Relaxed structures: P6/mmm VB2(10-12) on P6/mmm TiB2(10-12)

2 cells of VB2(10-12) on 2 of TiB2(10-12), with [1-210] along [1-210]; the film is strained by +2.8% and +1.4% in the plane and −0.4% along its normal. The learned potential PET-MAD placed the film on the substrate, for up to three pairs of terminations. DFT then relaxed up to 6 Å on each side of the interface, with the rest of the substrate held and the rest of the film rigid, and the same atoms of each slab alone.

The interface (64 B, 16 Ti and 16 V atoms), relaxed in r2SCAN+rVV10:
96
Lattice="6.0529 0 0 0 6.1514 0 0 0 33.6" pbc="T T F"
B 0.001 4.304 6.595
B 3.028 4.304 6.595
B 1.514 5.074 6.882
B 4.54 5.074 6.882
Ti 1.513 2.868 7.299
Ti 4.54 2.868 7.299
B 1.513 0.475 7.706
B 4.54 0.475 7.706
B -0.001 1.223 8.137
B 3.026 1.223 8.137
Ti 0 5.091 8.694
Ti 3.026 5.091 8.694
B 0 2.712 9.125
B 3.026 2.712 9.125
B 1.512 3.469 9.577
B 4.539 3.469 9.577
Ti 1.513 1.142 10.027
Ti 4.539 1.142 10.027
B 1.513 4.961 10.496
B 4.54 4.961 10.496
B -0.001 5.706 10.949
B 3.026 5.706 10.949
Ti 0 3.369 11.401
Ti 3.026 3.369 11.401
B 0 1.045 11.862
B 3.026 1.045 11.862
B 1.513 1.79 12.314
B 4.539 1.79 12.314
Ti 1.513 5.609 12.774
Ti 4.539 5.609 12.774
B 1.513 3.28 13.226
B 4.54 3.28 13.226
B 0 4.024 13.682
B 3.026 4.024 13.682
Ti 0 1.693 14.148
Ti 3.026 1.693 14.148
B 0 5.514 14.595
B 3.026 5.514 14.595
B 1.513 0.11 15.046
B 4.54 0.11 15.046
Ti 1.513 3.921 15.521
Ti 4.54 3.921 15.521
B 1.513 1.603 15.962
B 4.539 1.603 15.962
B 0 2.347 16.42
B 3.026 2.347 16.42
Ti 0 0.016 16.866
Ti 3.026 0.016 16.866
B 0 3.842 17.323
B 3.026 3.842 17.323
B 1.513 4.6 17.765
B 4.54 4.6 17.765
V 1.513 2.275 18.206
V 4.54 2.275 18.206
B 1.513 6.125 18.638
B 4.54 6.125 18.638
B 0 0.736 19.07
B 3.026 0.736 19.07
V 0 4.573 19.508
V 3.026 4.573 19.508
B 0 2.27 19.912
B 3.026 2.27 19.912
B 1.513 3.031 20.347
B 4.54 3.031 20.347
V 1.513 0.717 20.787
V 4.54 0.717 20.787
B 1.513 4.554 21.217
B 4.54 4.554 21.217
B 0 5.318 21.651
B 3.026 5.318 21.651
V 0 3.011 22.058
V 3.026 3.011 22.058
B 0 0.703 22.503
B 3.027 0.703 22.503
B 1.513 1.451 22.931
B 4.54 1.451 22.931
V 1.513 5.294 23.371
V 4.539 5.294 23.371
B 1.512 2.969 23.799
B 4.539 2.969 23.799
B 3.026 3.734 24.225
B 6.052 3.734 24.225
V 0 1.437 24.599
V 3.027 1.437 24.599
B 3.024 5.251 25.121
B 6.051 5.251 25.121
B 1.511 6.026 25.557
B 4.537 6.026 25.557
V 1.512 3.674 25.876
V 4.539 3.674 25.876
B 1.511 1.482 26.591
B 4.537 1.482 26.591
B 3.025 2.205 26.759
B 6.052 2.205 26.759
V 3.024 6.137 27.055
V 6.051 6.137 27.055

The strained slab of P6/mmm VB2(10-12) alone (32 B and 16 V atoms), relaxed in r2SCAN+rVV10:
48
Lattice="6.0529 0 0 0 6.1514 0 0 0 23.04" pbc="T T F"
B 0.002 3.671 6.77
B 3.028 3.671 6.77
B 1.515 4.455 7.008
B 4.541 4.455 7.008
V 1.515 2.316 7.523
V 4.541 2.316 7.523
B 1.515 6.066 7.739
B 4.541 6.066 7.739
B 0.002 0.675 8.157
B 3.028 0.675 8.157
V 0.002 4.554 8.749
V 3.028 4.554 8.749
B 0.002 2.192 9.136
B 3.028 2.192 9.136
B 1.515 2.982 9.577
B 4.541 2.982 9.577
V 1.515 0.662 10.009
V 4.541 0.662 10.008
B 1.515 4.508 10.445
B 4.541 4.508 10.445
B 0.002 5.284 10.864
B 3.028 5.284 10.864
V 0.002 2.968 11.288
V 3.028 2.968 11.288
B 0.002 0.66 11.722
B 3.029 0.66 11.722
B 1.515 1.408 12.15
B 4.542 1.408 12.15
V 1.515 5.251 12.59
V 4.541 5.251 12.59
B 1.514 2.927 13.018
B 4.541 2.927 13.018
B 0.001 3.692 13.444
B 3.027 3.692 13.444
V 0.002 1.394 13.819
V 3.029 1.394 13.819
B 0 5.209 14.34
B 3.026 5.209 14.34
B 1.513 5.983 14.777
B 4.539 5.983 14.777
V 1.514 3.631 15.095
V 4.54 3.631 15.095
B 1.513 1.439 15.811
B 4.539 1.439 15.811
B 0.001 2.162 15.978
B 3.027 2.162 15.978
V 0 6.095 16.275
V 3.026 6.095 16.275

The interface (64 B, 16 Ti and 16 V atoms), relaxed in r2SCAN+rVV10:
96
Lattice="6.0529 0 0 0 6.1514 0 0 0 33.6" pbc="T T F"
Ti 3.025 0.588 6.569
Ti 6.051 0.588 6.569
B 0 4.386 7.005
B 3.026 4.386 7.005
B 1.514 5.12 7.254
B 4.54 5.12 7.254
Ti 1.512 2.854 7.862
Ti 4.539 2.854 7.862
B 1.513 0.482 8.288
B 4.539 0.482 8.288
B 3.026 1.237 8.745
B 6.052 1.237 8.745
Ti 0 5.062 9.249
Ti 3.027 5.062 9.249
B 0 2.721 9.692
B 3.026 2.721 9.692
B 1.513 3.473 10.128
B 4.539 3.473 10.128
Ti 1.513 1.133 10.588
Ti 4.54 1.133 10.588
B 1.513 4.958 11.055
B 4.54 4.958 11.055
B 0 5.7 11.501
B 3.026 5.7 11.501
Ti 0 3.362 11.964
Ti 3.026 3.362 11.964
B 0 1.033 12.423
B 3.026 1.033 12.422
B 1.513 1.779 12.872
B 4.54 1.779 12.872
Ti 1.513 5.599 13.345
Ti 4.54 5.599 13.345
B 1.513 3.268 13.786
B 4.54 3.268 13.786
B 0 4.015 14.237
B 3.026 4.015 14.237
Ti 0 1.672 14.713
Ti 3.026 1.672 14.713
B 0 5.505 15.159
B 3.026 5.505 15.159
B 1.513 0.1 15.612
B 4.54 0.1 15.612
Ti 1.513 3.917 16.06
Ti 4.54 3.917 16.06
B 1.513 1.593 16.517
B 4.54 1.593 16.517
B 0 2.35 16.958
B 3.026 2.35 16.958
V 0 0.023 17.401
V 3.026 0.023 17.401
B 0 3.875 17.832
B 3.026 3.875 17.832
B 1.513 4.638 18.259
B 4.54 4.638 18.259
V 1.513 2.316 18.704
V 4.54 2.316 18.704
B 1.513 0.017 19.107
B 4.54 0.017 19.107
B 0 0.778 19.54
B 3.026 0.778 19.54
V 0 4.619 19.985
V 3.026 4.619 19.985
B 0 2.307 20.404
B 3.026 2.307 20.404
B 1.513 3.073 20.832
B 4.54 3.073 20.832
V 1.513 0.758 21.253
V 4.54 0.758 21.253
B 1.513 4.599 21.697
B 4.54 4.599 21.697
B 0 5.359 22.128
B 3.026 5.359 22.128
V 0.001 3.059 22.55
V 3.027 3.059 22.55
B 0 0.731 22.978
B 3.026 0.731 22.978
B 1.513 1.494 23.401
B 4.54 1.494 23.401
V 1.513 5.349 23.834
V 4.539 5.349 23.834
B 1.512 3.036 24.247
B 4.539 3.036 24.247
B 3.026 3.821 24.684
B 6.052 3.821 24.684
V 0 1.466 25.083
V 3.027 1.466 25.083
B 3.025 5.323 25.692
B 6.051 5.323 25.692
B 1.512 6.073 26.137
B 4.539 6.073 26.137
V 1.512 3.673 26.306
V 4.538 3.673 26.306
B 1.513 1.518 26.858
B 4.539 1.518 26.858
B 0 2.347 27.079
B 3.027 2.347 27.079

The strained slab of P6/mmm VB2(10-12) alone (32 B and 16 V atoms), relaxed in r2SCAN+rVV10:
48
Lattice="6.0529 0 0 0 6.1514 0 0 0 23.04" pbc="T T F"
V 0.002 5.989 6.767
V 3.028 5.989 6.767
B 0.002 3.778 7.064
B 3.028 3.778 7.064
B 1.515 4.487 7.202
B 4.541 4.487 7.202
V 1.515 2.317 7.942
V 4.541 2.317 7.942
B 1.515 6.121 8.257
B 4.541 6.121 8.257
B 0.002 0.751 8.71
B 3.028 0.751 8.71
V 0.002 4.596 9.221
V 3.028 4.596 9.221
B 0.002 2.281 9.582
B 3.028 2.281 9.582
B 1.515 3.05 10.014
B 4.541 3.05 10.014
V 1.515 0.726 10.45
V 4.541 0.726 10.45
B 1.515 4.568 10.89
B 4.541 4.568 10.89
B 0.002 5.33 11.314
B 3.028 5.33 11.313
V 0.002 3.024 11.747
V 3.028 3.024 11.747
B 0.001 0.696 12.176
B 3.028 0.696 12.176
B 1.515 1.459 12.598
B 4.541 1.459 12.598
V 1.514 5.314 13.032
V 4.541 5.314 13.032
B 1.514 3.001 13.444
B 4.54 3.001 13.444
B 0.001 3.786 13.882
B 3.027 3.786 13.882
V 0.002 1.431 14.281
V 3.028 1.431 14.281
B 0 5.288 14.889
B 3.027 5.288 14.889
B 1.514 6.038 15.335
B 4.54 6.038 15.335
V 1.513 3.638 15.504
V 4.539 3.638 15.504
B 1.514 1.483 16.056
B 4.541 1.483 16.056
B 0.002 2.312 16.277
B 3.028 2.312 16.277
